Relaxed crystal structures

IrTe2 (P-3m1), relaxed in vdW-DF3-opt2:
{"group": "P-3m1", "cell": {"a": 3.958, "c": 5.404}, "sites": [["Ir", "1a", 0, 0, 0], ["Te", "2d", "1/3", "2/3", 0.2548]]}

SbTe2 (P-3m1), relaxed in vdW-DF3-opt2:
{"group": "P-3m1", "cell": {"a": 4.442, "c": 5.567}, "sites": [["Sb", "1a", 0, 0, 0], ["Te", "2d", "1/3", "2/3", 0.3132]]}

SiTe2 (P-3m1), relaxed in vdW-DF3-opt2:
{"group": "P-3m1", "cell": {"a": 3.782, "c": 6.62}, "sites": [["Si", "1a", 0, 0, 0], ["Te", "2d", "1/3", "2/3", 0.249]]}

ZrTe2 (P-3m1), relaxed in vdW-DF3-opt2:
{"group": "P-3m1", "cell": {"a": 3.924, "c": 6.644}, "sites": [["Zr", "1a", 0, 0, 0], ["Te", "2d", "1/3", "2/3", 0.2724]]}

RhTe2 (P-3m1), relaxed in vdW-DF3-opt2:
{"group": "P-3m1", "cell": {"a": 3.932, "c": 5.384}, "sites": [["Rh", "1a", 0, 0, 0], ["Te", "2d", "1/3", "2/3", 0.2567]]}

PdTe2 (P-3m1), relaxed in vdW-DF3-opt2:
{"group": "P-3m1", "cell": {"a": 4.069, "c": 5.147}, "sites": [["Pd", "1a", 0, 0, 0], ["Te", "2d", "1/3", "2/3", 0.2674]]}

HfTe2 (P-3m1), relaxed in vdW-DF3-opt2:
{"group": "P-3m1", "cell": {"a": 3.924, "c": 6.661}, "sites": [["Hf", "1a", 0, 0, 0], ["Te", "2d", "1/3", "2/3", 0.267]]}

MoTe2 (P21/m), relaxed in vdW-DF3-opt2:
{"group": "P2_1/m", "cell": {"a": 6.333, "b": 3.495, "c": 13.783, "beta": 93.19}, "sites": [["Mo", "2e", 0.1783, 0.25, 0.4929], ["Mo", "2e", 0.6802, 0.25, 0.0079], ["Te", "2e", 0.0859, 0.25, 0.1042], ["Te", "2e", 0.4065, 0.25, 0.8493], ["Te", "2e", 0.5589, 0.25, 0.3955], ["Te", "2e", 0.9387, 0.25, 0.6504]]}

WTe2 (Pmn21), relaxed in vdW-DF3-opt2:
{"group": "Pmn2_1", "cell": {"a": 3.498, "b": 6.28, "c": 14.135}, "sites": [["W", "2a", 0, 0.0467, 0], ["W", "2a", 0, 0.5991, 0.4844], ["Te", "2a", 0, 0.2027, 0.3889], ["Te", "2a", 0, 0.3034, 0.8436], ["Te", "2a", 0, 0.6501, 0.0954], ["Te", "2a", 0, 0.8541, 0.6409]]}
